Relaxed structures from a DFT study of the asymmetric 78° grain boundary (1 -3 -1)/(-4 2 -1) in MnP-type RhSi

They can include metastable forms and reference structures, such as a clean host or a free molecule. Learned potentials proposed many of the starting structures, and made any amorphous part.

A form of the boundary (128 Rh and 128 Si atoms), relaxed in r2SCAN:
256
Lattice="8.3769 0 -0.0071 -2.3802 12.9256 0.0024 3.0222 -0.6693 32.6196" pbc="T T T"
Rh 3.825 3.422 0.018
Rh 1.573 5.06 0.438
Si -1.532 11.203 0.385
Si -0.819 5.288 0.504
Si 3.229 11.691 0.51
Si 3.939 5.765 0.625
Rh 0.833 11.92 0.553
Rh 0.959 0.636 0.951
Rh 0.241 7.473 1.076
Si 5.643 2.34 1.376
Si 2.014 2.812 1.474
Rh 6.37 9.119 1.494
Si 3.98 9.365 1.539
Rh -0.378 3.043 1.589
Si 0.341 9.833 1.649
Rh 5.741 4.69 1.966
Rh 5.028 11.526 2.1
Si 2.055 6.407 2.377
Rh 5.159 0.247 2.49
Si 2.763 0.474 2.52
Si 6.791 6.874 2.5
Si 7.516 0.945 2.638
Rh 4.411 7.12 2.59
Rh 2.161 8.762 3
Rh 3.818 2.662 3.061
Si -1.547 10.47 3.439
Rh 1.572 4.297 3.47
Si 7.548 4.539 3.526
Si 3.921 4.998 3.611
Si 3.218 10.934 3.581
Rh 0.824 11.164 3.607
Rh -1.419 12.826 3.999
Rh 0.223 6.694 4.052
Si 5.627 1.616 4.396
Si 1.995 2.075 4.488
Rh 6.389 8.361 4.54
Si 3.993 8.683 4.54
Rh 7.976 2.305 4.593
Si 0.327 9.071 4.652
Rh 5.728 3.97 5.012
Rh 5.068 10.779 5.14
Si 2.08 5.641 5.369
Si 6.783 6.123 5.503
Rh 4.409 6.381 5.535
Rh 2.771 12.426 5.48
Si 0.375 12.607 5.562
Si 7.491 0.182 5.661
Rh 2.089 7.961 5.867
Rh 3.83 1.948 6.072
Rh 1.595 3.553 6.55
Si 7.572 3.779 6.529
Si 6.806 9.756 6.485
Si 3.922 4.334 6.747
Rh 0.807 10.442 6.692
Rh 0.289 5.914 7.03
Si 4.045 8.078 7.147
Rh -1.46 12.084 7.059
Si 1.931 1.279 7.319
Rh 6.454 7.63 7.44
Si 5.537 0.952 7.46
Rh 7.907 1.58 7.481
Si 0.453 8.184 7.54
Si 2.98 11.141 7.49
Rh 5.732 3.346 7.927
Rh 5.023 10.186 8.095
Si 2.186 5.38 8.487
Rh 4.546 5.925 8.553
Rh 2.464 9 8.671
Si 7.13 5.209 8.763
Si 0.48 11.67 8.767
Si 1.388 3.089 8.984
Si 4.896 12.497 8.965
Rh -0.683 9.584 9.066
Si 4.873 8.175 9.386
Rh 1.016 0.472 9.508
Rh 2.488 12.719 9.513
Si 3.196 1.427 9.627
Si 5.558 2.2 9.964
Rh 3.549 3.738 9.961
Rh 7.736 3.157 10.052
Rh 6.729 7.011 10.295
Si 0.661 8.117 10.41
Rh 2.572 6.608 10.475
Si -1.132 11.323 10.695
Rh 1.286 10.454 10.927
Si 4.867 5.607 10.968
Si 3.147 8.905 10.998
Rh 5.57 9.68 11.047
Rh 6.878 0.682 11.312
Si 7.437 4.975 11.459
Rh 2.669 0.188 11.612
Si 0.714 1.73 11.582
Rh 1.326 4.06 11.934
Si 3.223 2.546 11.997
Rh 5.554 3.499 12.034
Si 2.622 12.246 11.963
Rh 0.266 6.834 12.396
Rh 4.385 7.414 12.51
Si 5.091 11.584 12.507
Si 6.754 8.333 12.59
Si 2.523 5.936 12.893
Si 0.875 9.191 12.926
Rh 3.247 10.126 13.021
Rh 7.404 10.739 12.99
Rh 4.473 1.12 13.497
Rh 8.625 0.521 13.565
Si 6.774 2.052 13.555
Si 5.087 5.312 13.574
Rh 7.443 4.454 13.919
Si 0.902 2.887 13.952
Si 0.236 12.589 14.023
Rh 3.256 3.839 14.055
Rh 2.065 7.74 14.448
Rh 6.262 7.147 14.601
Si 4.406 8.701 14.629
Si 2.742 11.929 14.586
Si 0.216 6.302 14.973
Si 6.92 9.494 14.992
Rh 5.079 11.055 14.964
Rh 0.888 10.455 15.077
Rh 2.075 1.457 15.517
Rh 6.294 0.863 15.604
Si 4.432 2.402 15.624
Si 2.737 5.638 15.572
Si 8.608 -0.004 16.01
Si 6.948 3.231 15.965
Rh 5.108 4.772 15.997
Rh 0.891 4.176 16.08
Rh 8.1 8.081 16.542
Rh 3.884 7.485 16.625
Si 0.383 12.261 16.612
Si 2.044 9.026 16.658
Si 4.559 9.855 16.998
Rh 2.698 11.395 17.018
Si 6.255 6.619 17.05
Rh 6.917 10.8 17.105
Rh 8.103 1.802 17.545
Si 2.071 2.764 17.63
Si 8.775 5.955 17.65
Rh 3.912 1.203 17.658
Si 6.249 0.328 18.036
Si 4.586 3.556 17.993
Rh 2.729 5.11 18.021
Rh 6.926 4.517 18.174
Si 8.756 -0.332 18.599
Rh 5.736 8.418 18.567
Rh 1.549 7.803 18.704
Si 8.089 9.37 18.671
Si 3.904 6.945 19.048
Si 2.217 10.205 19.067
Rh 4.518 11.138 19.125
Rh 0.366 11.737 19.057
Rh 1.588 1.519 19.632
Rh 5.744 2.131 19.602
Si 8.116 3.067 19.697
Si 6.468 6.322 19.729
Si 2.238 3.925 20.032
Si 3.901 0.674 20.115
Rh 4.606 4.843 20.112
Rh 8.726 5.423 20.226
Rh 3.438 8.758 20.589
Si 5.769 9.711 20.625
Si 6.369 0.012 20.659
Rh 7.665 8.197 20.688
Si 8.277 10.527 21.041
Rh 6.322 12.069 21.01
Si 1.554 7.282 21.163
Rh 2.113 11.575 21.31
Rh 3.422 2.577 21.575
Si 5.845 3.352 21.624
Rh 7.705 1.803 21.695
Si 4.124 6.651 21.654
Si 10.123 0.934 21.928
Rh 6.419 5.65 22.147
Si 8.33 4.14 22.212
Rh 2.262 5.246 22.327
Rh 1.255 9.101 22.57
Rh 5.442 8.519 22.661
Si 3.433 10.057 22.658
Si 5.796 10.831 22.995
Rh 6.503 -0.462 23.109
Rh 7.975 11.786 23.114
Si 4.118 4.083 23.236
Rh 9.674 2.673 23.556
Si 7.604 9.168 23.638
Si 4.095 -0.24 23.657
Si 8.511 0.587 23.855
Si 1.862 7.048 23.859
Rh 6.527 3.258 23.951
Rh 4.445 6.332 24.069
Si 6.806 6.877 24.135
Rh 3.969 2.071 24.527
Rh 3.26 8.912 24.696
Si 6.011 1.116 25.133
Si 8.539 4.073 25.083
Rh 1.084 10.677 25.141
Rh 2.537 4.627 25.183
Si 3.454 11.305 25.163
Si 7.06 10.978 25.304
Si 4.946 4.18 25.475
Rh 10.452 0.173 25.564
Rh 8.703 6.344 25.592
Rh 8.184 1.815 25.93
Si 5.069 7.923 25.875
Si 2.185 2.502 26.138
Si 1.419 8.478 26.093
Rh 7.396 8.704 26.072
Rh 5.162 10.309 26.55
Rh 6.903 4.296 26.755
Si 1.5 12.076 26.962
Si 8.616 -0.35 27.06
Rh 6.221 -0.168 27.142
Rh 4.583 5.876 27.087
Si 2.208 6.134 27.12
Si 6.912 6.616 27.253
Rh 3.924 1.478 27.483
Rh 3.263 8.287 27.61
Si 8.664 3.187 27.97
Rh 1.016 9.952 28.029
Si 4.998 3.575 28.082
Rh 2.602 3.896 28.082
Si 6.996 10.182 28.135
Si 3.364 10.641 28.226
Rh 10.41 -0.568 28.623
Rh 8.768 5.563 28.571
Rh 8.168 1.093 29.015
Si 5.773 1.323 29.041
Si 5.07 7.259 29.011
Si 1.443 7.718 29.096
Si 10.538 1.787 29.183
Rh 7.419 7.961 29.153
Rh 6.83 3.495 29.622
Rh 5.173 9.595 29.561
Rh 4.58 5.137 30.032
Si 1.476 11.312 29.984
Si 2.2 5.383 30.122
Si 6.228 11.784 30.102
Rh 3.833 12.01 30.132
Si 6.936 5.85 30.245
Rh 3.963 0.732 30.522
Rh 3.251 7.568 30.656
Si 8.651 2.424 30.973
Rh 9.369 9.214 31.033
Si 5.011 2.892 31.083
Rh 2.621 3.138 31.128
Si 6.977 9.446 31.148
Si 3.349 9.917 31.246
Rh 8.751 4.784 31.546
Rh 8.032 11.621 31.671
Si 5.052 6.492 31.997
Rh 8.158 0.337 32.069
Si 5.762 0.566 32.112
Si 9.81 6.969 32.118
Si 10.523 1.054 32.238
Rh 7.418 7.197 32.185
Rh 5.166 8.835 32.604

A form of the boundary (122 Rh and 122 Si atoms), relaxed in r2SCAN:
244
Lattice="8.3769 0 0.001 -2.3802 12.9256 -0.0073 -3.5683 -4.0596 31.1958" pbc="T T T"
Rh 2.191 9.497 0.01
Si -0.207 9.738 0.054
Si 4.556 10.214 0.167
Rh 1.559 5.068 0.427
Rh 0.844 11.911 0.571
Rh 0.965 0.623 0.931
Si 6.235 6.779 0.883
Si 6.944 0.833 1.008
Si 2.624 7.248 1.023
Si 3.326 1.328 1.092
Rh 0.226 7.484 1.084
Rh -0.382 3.025 1.529
Rh 6.358 9.124 1.524
Si 2.654 10.841 1.939
Rh 5.753 4.673 1.965
Si 3.373 4.916 1.983
Si -0.272 5.386 2.123
Si -0.952 11.332 2.06
Rh 5.031 11.529 2.15
Rh 5.15 0.251 2.514
Rh 4.425 7.073 2.646
Si 1.446 1.909 2.868
Si 6.164 2.422 2.923
Rh 2.184 8.748 3.024
Rh 3.786 2.637 3.054
Si -0.203 8.994 3.083
Si 4.528 9.446 3.203
Rh 1.54 4.299 3.393
Rh 0.829 11.151 3.663
Si 6.245 6.013 3.928
Si 2.558 6.443 4.024
Rh 0.976 -0.161 4.131
Si 6.973 0.078 4.068
Rh 0.169 6.717 4.088
Si 3.302 0.578 4.188
Rh -0.323 2.303 4.462
Rh -2.03 8.39 4.547
Rh 5.771 3.866 4.902
Si 3.305 4.026 4.962
Si 2.546 10.089 5.034
Si -0.007 4.633 5.19
Si -0.93 10.571 5.211
Rh 5.002 10.818 5.192
Rh 5.117 -0.474 5.53
Rh 4.267 6.082 5.687
Si 1.306 1.347 5.945
Si 6.207 1.749 5.902
Rh 2.084 7.899 5.889
Si 4.406 8.463 5.916
Rh 3.806 1.941 6.178
Si -0.308 8.266 6.329
Rh 0.882 10.361 6.844
Si 6.239 5.217 6.877
Rh -0.566 3.319 7.071
Rh 2.399 4.292 7.131
Rh 0.977 -0.896 7.223
Si 6.804 -0.796 7.221
Rh 0.165 6.064 7.206
Si 3.518 -0.192 7.335
Rh -2.395 7.557 7.375
Rh 3.573 9.965 7.477
Si 2.707 6.551 7.687
Si -2.336 9.937 7.861
Rh 5.894 1.324 8.231
Rh 1.734 1.703 8.2
Si 3.932 2.935 8.337
Rh 4.608 5.245 8.695
Si -0.224 0.432 8.793
Si 6.345 3.628 8.856
Si 0.682 4.369 8.883
Rh -0.522 8.569 8.998
Si 1.699 9.463 9.035
Rh 4.687 -1.066 9.403
Si 2.333 -0.364 9.409
Rh 3.581 7.859 9.387
Si -2.469 7.151 9.738
Si 4.215 10.212 9.738
Rh -1.92 11.163 9.88
Si -0.01 6.457 10.115
Rh 3.674 1.552 10.237
Rh -0.588 2.283 10.19
Si 1.784 2.948 10.486
Si 5.888 0.728 10.712
Si 4.164 4.013 10.732
Rh 2.209 5.42 10.662
Rh -1.879 4.979 10.808
Rh 1.248 8.269 11.137
Si -0.659 9.713 11.33
Si 0.021 0.087 11.391
Rh -3.043 8.875 11.361
Si 1.819 10.66 11.562
Rh 6.523 -1.356 11.75
Si 3.469 7.331 11.694
Rh 2.333 -0.747 11.764
Rh 5.376 2.558 12.22
Si -0.722 3.547 12.396
Si -2.376 6.767 12.372
Rh 1.059 1.953 12.466
Si 1.801 4.325 12.738
Rh -0.025 5.896 12.68
Si 3.49 1.133 12.754
Rh 4.145 5.271 12.825
Rh 2.993 9.191 13.191
Si 6.02 0.455 13.343
Rh -1.194 8.597 13.401
Si -3.062 10.161 13.421
Si 1.13 7.762 13.691
Rh 4.193 -1.004 13.813
Rh -0.067 -0.427 13.795
Si -0.558 10.957 13.756
Rh 2.966 2.892 14.299
Rh -1.216 2.319 14.404
Si 5.313 3.852 14.398
Si 3.644 7.092 14.352
Si -0.529 4.691 14.753
Rh 1.813 5.612 14.837
Rh -2.399 6.222 14.791
Si 1.126 1.423 14.867
Rh 0.653 9.541 15.28
Si 3.652 0.758 15.367
Rh -3.591 8.94 15.413
Si 2.954 10.487 15.366
Si -0.522 -1.638 15.828
Rh 6.023 -0.091 15.781
Si -1.22 8.091 15.827
Rh 1.779 -0.692 15.914
Si 1.306 7.426 16.327
Rh 4.831 2.626 16.403
Rh 0.619 3.237 16.357
Si 2.961 4.158 16.441
Si -1.212 1.757 16.842
Si -2.881 4.997 16.796
Rh 3.648 6.53 16.79
Rh -0.534 5.956 16.895
Si 2.99 -2.108 17.438
Rh 2.499 9.276 17.399
Rh -1.761 9.853 17.381
Si 1.302 1.086 17.503
Si 5.494 -1.312 17.773
Rh 3.626 0.252 17.793
Si -3.588 8.394 17.851
Rh -0.561 -0.342 18.003
Rh -1.713 3.578 18.369
Si -1.058 7.716 18.44
Rh 2.457 2.953 18.514
Si 0.631 4.524 18.456
Rh 1.373 6.896 18.728
Si 4.808 2.082 18.822
Si 3.154 5.302 18.798
Rh -2.944 6.291 18.974
Rh 0.099 9.596 19.43
Rh -4.091 10.205 19.444
Si -1.037 1.518 19.5
Si 0.613 -1.811 19.632
Rh 5.475 -0.026 19.833
Si 2.411 8.762 19.803
Si 3.092 -0.864 19.864
Rh 1.184 0.58 20.057
Rh 4.311 3.87 20.386
Rh 0.223 3.429 20.532
Si -1.732 4.835 20.462
Si -3.456 8.121 20.482
Si 0.648 5.901 20.708
Rh 3.02 6.565 21.004
Rh -1.242 7.297 20.957
Si 2.442 2.392 21.079
Rh 4.352 -2.314 21.314
Si -1.783 -1.363 21.456
Si 4.901 1.697 21.456
Rh -1.149 0.99 21.807
Si 0.099 9.213 21.785
Rh -2.255 9.915 21.791
Si 0.733 -0.614 22.159
Rh 2.954 0.28 22.196
Si 1.75 4.48 22.311
Si -3.913 5.221 22.338
Si 2.656 8.417 22.401
Rh -2.176 3.604 22.499
Si -1.5 5.914 22.857
Rh 0.698 7.146 22.994
Rh -3.462 7.524 22.963
Si 4.769 -1.088 23.333
Si -0.275 2.298 23.507
Rh -1.141 -1.117 23.717
Rh 4.827 1.292 23.819
Si -1.086 9.041 23.859
Rh 2.267 2.785 23.988
Si -4.372 9.645 23.973
Rh 1.455 9.745 23.971
Rh 0.033 4.557 24.063
Rh 2.998 5.53 24.123
Rh 1.55 -1.512 24.35
Si -3.807 3.632 24.317
Si 2.74 0.583 24.865
Rh -1.374 6.908 25.016
Si 1.126 7.502 25.249
Si -1.974 0.385 25.278
Rh 0.348 0.95 25.305
Si -3.775 7.1 25.292
Rh -1.835 2.767 25.507
Rh -2.685 9.323 25.664
Rh -2.57 -1.969 26.002
Si 3.362 -1.722 25.983
Si 2.439 4.216 26.004
Si -0.114 -1.24 26.161
Si -0.873 4.822 26.232
Rh -3.339 4.983 26.292
Rh 4.462 0.459 26.647
Rh 2.755 6.545 26.732
Si -0.87 8.271 27.006
Rh 2.263 2.132 27.106
Si -4.541 8.771 27.126
Rh 1.456 9.01 27.063
Si -0.126 2.406 27.17
Si -3.813 2.836 27.266
Rh 1.603 -2.302 27.531
Rh 0.892 4.55 27.801
Si -2.096 -0.597 27.991
Si 2.635 -0.145 28.111
Rh -1.354 6.212 28.14
Rh 0.248 0.101 28.17
Si -3.732 6.427 28.271
Si 0.986 6.94 28.326
Rh -1.993 1.776 28.548
Rh -2.718 8.598 28.68
Rh -2.599 -2.68 29.044
Si 3.384 -2.483 29.134
Si 2.705 3.463 29.071
Si -0.941 3.933 29.211
Rh -3.321 4.176 29.229
Si -0.222 -1.992 29.255
Rh -3.926 -0.275 29.67
Rh 2.814 5.824 29.665
Rh 2.207 1.365 30.11
Si -0.894 7.52 30.102
Si -0.192 1.601 30.171
Si -4.512 8.016 30.186
Si -3.803 2.07 30.311
Rh 1.467 8.226 30.263
Rh 1.588 -3.062 30.623
Rh 0.873 3.781 30.767
Si -2.124 -1.365 31.027
Si 2.639 -0.889 31.14
Rh 0.241 -0.649 31.184
